Computed properties of CsCd4N2As (P4/mmm)

CsCd4N2As was derived from CsZn4P2As (P4/mmm; itself a constructed crystal) by replacing P by N, then replacing Zn by Cd.

How was it computed?
VASP relaxed the cell in r2SCAN, with PBE PAW potentials (N, As, Cd, Cs_sv), a 520 eV cutoff, Gaussian smearing of 0.1 eV. A copy was also relaxed with PBEsol (VASP) and the machine-learned potential PET-MAD-S 1.6.

Computing times, on virtual CPUs of a shared Intel Xeon server
Method | k-points | One run
r2SCAN (VASP) | 10×10×4 | not given
PBEsol (VASP) | 10×10×4 | not given
SCAN (GPAW) | 10×10×4 | 5.6 min on 8 CPUs
HSE06 (VASP) | 6×6×2 | not given
PET-MAD-S 1.6 | n/a | under 1 s on 1 CPU
One run is the wall time to compute the 8-atom cell from scratch, at fixed geometry with those k-points, plus any analysis of its bands, orbitals and charges, which differs between methods.

A machine-learned potential finds that this structure, once disturbed, distorts and gains at least 23 meV per atom. Optical values are for the mean permittivity over polarisations, from direct transitions, broadened by 0.1 eV or more, and lack excitons, local fields and phonons. They have a k-mesh of their own (18×18×8), which can leave them a few per cent off. In tests on known crystals, the index and extinction at 193 nm were typically 0.1 off, and at times 0.6.

Where are the atoms?
The crystal is tetragonal (P4/mmm). Its primitive cell in extended XYZ format, in Å:
8
Lattice="4.2051 0 0 0 4.2051 0 0 0 10.2409" pbc="T T T"
N 2.103 2.103 2.237
N 2.103 2.103 8.004
Cd 0 2.103 3.243
Cd 0 2.103 6.998
Cd 2.103 0 3.243
Cd 2.103 0 6.998
As 0 0 5.12
Cs 0 0 0

What is known of its stability?
At 0 K, PBEsol finds almost no stiffness against one strain. In r2SCAN it is unstable against its elements.

What does the calculation predict?
Property | Method and value
Formation energy (eV/atom) | r2SCAN gives 0.236, PBEsol gives 0.302, PET-MAD-S 1.6 gives 0.207
Volume per atom (Å³) | r2SCAN gives 22.64, PBEsol gives 21.98, PET-MAD-S 1.6 gives 22.37
Reflectance at 589 nm (%) | r2SCAN gives 32.4, PBEsol gives 36.6
Refractive index at 589 nm | r2SCAN gives 3.19, PBEsol gives 3.53
Extinction coefficient at 193 nm | r2SCAN gives 1.44, PBEsol gives 1.65

It has no band gap in r2SCAN.